Relaxed point defects in AlTiN2 (R-3m)

Each is one defect in a periodic cell, named by the atoms that it adds and removes. Nearby atoms may have rearranged, and its site needn't be the most stable one. Unless it was free, the lattice is the bulk crystal's, which may come from another functional.

O in place of one N atom (Al25N49OTi25), relaxed in r2SCAN:
100
Lattice="-7.2647 -4.1943 4.8772 0 8.3885 4.8772 -7.2647 4.1943 -4.8772" pbc="T T T"
Al -7.265 4.194 -4.875
Ti -8.776 3.322 -2.471
Ti -5.753 3.322 -2.471
Ti -7.265 5.939 -2.471
N -11.622 1.679 -1.133
N -8.704 1.695 -1.126
N -5.825 1.695 -1.126
N -2.908 1.679 -1.133
N -10.149 4.198 -1.126
O -7.265 4.194 -1.089
N -4.38 4.198 -1.126
N -8.71 6.69 -1.126
N -5.82 6.69 -1.126
N -7.265 9.225 -1.133
Al -10.167 2.518 0
Al -7.265 2.477 0.037
Al -4.362 2.518 0
Al -8.752 5.053 0.037
Al -5.778 5.053 0.037
Al -7.265 7.546 0
N -13.078 0.838 1.131
N -10.168 0.841 1.129
N -7.265 0.834 1.138
N -4.361 0.841 1.129
N -1.451 0.838 1.131
N -11.62 3.356 1.129
N -8.707 3.362 1.114
N -5.822 3.362 1.114
N -2.909 3.356 1.129
N -10.175 5.874 1.138
N -7.265 5.86 1.114
N -4.355 5.874 1.138
N -8.717 8.385 1.129
N -5.813 8.385 1.129
N -7.265 10.907 1.131
Ti -10.174 -0.835 2.44
Ti -7.265 -0.832 2.439
Ti -4.355 -0.835 2.44
Ti -11.628 1.675 2.434
Ti -8.727 1.68 2.445
Ti -5.802 1.68 2.445
Ti -2.901 1.675 2.434
Ti -13.075 4.189 2.44
Ti -10.173 4.185 2.445
Ti -7.265 4.194 2.44
Ti -4.356 4.185 2.445
Ti -1.454 4.189 2.44
Ti -11.618 6.707 2.439
Ti -8.711 6.718 2.445
Ti -5.819 6.718 2.445
Ti -2.912 6.707 2.439
Ti -10.165 9.229 2.44
Ti -7.265 9.233 2.434
Ti -4.364 9.229 2.44
N -7.265 -2.517 3.741
N -8.721 0.002 3.747
N -5.809 0.002 3.747
N -7.265 2.517 3.746
N -11.624 5.03 3.747
N -8.718 5.033 3.746
N -5.812 5.033 3.746
N -2.906 5.03 3.747
N -13.077 7.55 3.741
N -1.452 7.55 3.741
N -10.168 7.551 3.747
N -4.362 7.551 3.747
N -10.174 2.515 3.751
N -4.355 2.515 3.751
N -7.265 7.554 3.751
Al -8.723 -1.678 4.869
Al -5.807 -1.678 4.869
Al -10.166 0.839 4.879
Al -7.265 0.84 4.877
Al -4.364 0.839 4.879
Al -11.621 3.36 4.879
Al -8.717 3.356 4.879
Al -5.812 3.356 4.879
Al -2.909 3.36 4.879
Al -13.079 5.868 4.869
Al -10.17 5.871 4.877
Al -7.265 5.872 4.879
Al -4.36 5.871 4.877
Al -1.45 5.868 4.869
Al -11.621 8.393 4.869
Al -8.72 8.384 4.879
Al -5.809 8.384 4.879
Al -2.908 8.393 4.869
N -7.265 -0.84 5.994
N -8.716 1.678 6.009
N -5.813 1.678 6.009
N -10.17 4.195 6.009
N -7.265 4.194 6.012
N -4.36 4.195 6.009
N -11.624 6.711 5.994
N -8.718 6.71 6.009
N -5.811 6.71 6.009
N -2.905 6.711 5.994
Ti -7.265 2.512 7.314
Ti -8.721 5.035 7.314
Ti -5.808 5.035 7.314

One N vacancy (Al25N49Ti25), relaxed in r2SCAN:
99
Lattice="-7.2647 -4.1943 4.8772 0 8.3885 4.8772 -7.2647 4.1943 -4.8772" pbc="T T T"
Al -7.265 4.194 -4.86
Ti -8.722 3.353 -2.437
Ti -5.807 3.353 -2.437
Ti -7.265 5.877 -2.437
N -11.62 1.68 -1.141
N -8.716 1.678 -1.128
N -5.813 1.678 -1.128
N -2.91 1.68 -1.141
N -10.17 4.195 -1.128
N -4.359 4.195 -1.128
N -8.718 6.71 -1.128
N -5.811 6.71 -1.128
N -7.265 9.223 -1.141
Al -11.627 0.002 -0.003
Al -2.902 0.002 -0.003
Al -10.172 2.516 -0.003
Al -7.265 2.463 0.026
Al -4.357 2.516 -0.003
Al -1.453 2.512 -0.003
Al -8.764 5.06 0.026
Al -5.766 5.06 0.026
Al -7.265 7.551 -0.003
Al -5.815 10.069 -0.003
N -13.07 0.843 1.123
N -10.172 0.842 1.131
N -7.265 0.831 1.136
N -4.357 0.842 1.131
N -1.46 0.843 1.123
N -11.621 3.353 1.131
N -8.702 3.365 1.103
N -5.828 3.365 1.103
N -2.908 3.353 1.131
N -10.177 5.876 1.136
N -7.265 5.854 1.103
N -4.352 5.876 1.136
N -8.714 8.388 1.131
N -5.815 8.388 1.131
N -7.265 10.897 1.123
Ti -10.192 -0.835 2.436
Ti -7.265 -0.825 2.439
Ti -4.337 -0.835 2.436
Ti -11.627 1.676 2.439
Ti -8.728 1.686 2.441
Ti -5.802 1.686 2.441
Ti -2.903 1.676 2.439
Ti -13.084 4.174 2.436
Ti -10.168 4.182 2.441
Ti -7.265 4.194 2.434
Ti -4.361 4.182 2.441
Ti -1.445 4.174 2.436
Ti -11.611 6.704 2.439
Ti -8.706 6.715 2.441
Ti -5.824 6.715 2.441
Ti -2.918 6.704 2.439
Ti -10.157 9.244 2.436
Ti -7.265 9.231 2.439
Ti -4.373 9.244 2.436
N -7.265 -2.516 3.738
N -8.716 0.001 3.745
N -5.813 0.001 3.745
N -7.265 2.517 3.744
N -11.622 5.034 3.745
N -8.717 5.033 3.744
N -5.812 5.033 3.744
N -2.907 5.034 3.745
N -13.076 7.55 3.738
N -10.17 7.548 3.745
N -4.359 7.548 3.745
N -1.453 7.55 3.738
N -10.173 2.515 3.752
N -4.357 2.515 3.752
N -7.265 7.552 3.752
Al -5.812 -1.682 4.875
Al -10.159 0.838 4.877
Al -7.265 0.838 4.876
Al -4.37 0.838 4.877
Al -11.618 3.366 4.877
Al -8.717 3.355 4.878
Al -5.812 3.355 4.878
Al -2.911 3.366 4.877
Al -10.171 5.872 4.876
Al -7.265 5.872 4.878
Al -4.358 5.872 4.876
Al -1.449 5.874 4.875
Al -8.724 8.379 4.877
Al -5.805 8.379 4.877
N -7.265 -0.843 6.001
N -8.717 1.677 6.014
N -5.813 1.677 6.014
N -10.171 4.195 6.014
N -7.265 4.194 6.008
N -4.359 4.195 6.014
N -11.627 6.713 6.001
N -8.719 6.71 6.014
N -5.811 6.71 6.014
N -2.902 6.713 6.001
Ti -7.265 2.519 7.315
Ti -8.715 5.032 7.315
Ti -5.814 5.032 7.315
